Crystal record: MgTl2SiS4 (I-42m)

This crystal was built from MgTl2SiTe4 (I-42m; itself a constructed crystal) by replacing Te by S.

We optimised the atoms and lattice with plane-wave HSE06 in our DFT code, keeping the symmetry. We then ran GLLB-SC (GPAW) on the result. For comparison we relaxed it with r2SCAN (our DFT code) and the machine-learned potential PET-OMat-S.

Computing times, on virtual CPUs of a shared AMD EPYC server
Method | k-points | One run
HSE06 (our DFT code) | 4×4×4 | 46 s on 2 CPUs
HSE06 (VASP) | 3×3×3 | not given
r2SCAN (our DFT code) | 4×4×4 | 30 s on 1 CPU
GLLB-SC (GPAW) | 4×4×4 | not given
SCAN+rVV10 (VASP) | 4×4×4 | not given
r2SCAN0 (VASP) | 3×3×3 | not given
PET-OMat-S | n/a | under 1 s on 1 CPU
One run is the wall time to compute the 8-atom cell from scratch, at fixed geometry with those k-points, plus any analysis of its bands, orbitals and charges, which differs between methods. Semilocal runs correct the energies, forces and stresses of HSE06 (VASP) for a coarse k-mesh, and a single run's time leaves them out.

A machine-learned potential finds that this structure, once disturbed, distorts and gains at least 11 meV per atom. Spin-orbit coupling is left out of the properties listed below, though the crystal holds Tl. The formation energy's elemental references include the S8 molecule.

data_MgTl2SiS4
_symmetry_space_group_name_H-M 'I-42m'
_symmetry_Int_Tables_number 121
_cell_length_a 7.881
_cell_length_b 7.881
_cell_length_c 6.313
_cell_angle_alpha 90
_cell_angle_beta 90
_cell_angle_gamma 90
loop_
_atom_site_label
_atom_site_fract_x
_atom_site_fract_y
_atom_site_fract_z
Mg1 0 0 0
Si1 0 0 0.5
S1 0.3492 0.3492 0.2106
Tl1 0 0.5 0

Mg has 4 S at 2.48 Å; Si has 4 S at 2.14 Å.

Property | HSE06 | r2SCAN | PET-OMat-S | GLLB-SC
Band gap (eV) | 1.46 | 1.19 | n/a | 2.06
Formation energy (eV/atom) | −0.850 | −0.930 | −0.780 | n/a
Volume per atom (Å³) | 24.51 | 24.22 | 24.90 | n/a
Harmonic-mean electron mass (m_e) | n/a | 0.301 | n/a | 0.333
Harmonic-mean hole mass (m_e) | n/a | 0.72 | n/a | 0.82
Highest TO phonon at Γ (cm⁻¹) | n/a | n/a | 490 | n/a

In HSE06 the gap is indirect. LDA in the program Quantum ESPRESSO disagrees on the volume per atom, giving 22.11 Å³.

At 0 K, PBEsol in our DFT code finds a vibration that is very soft or unstable.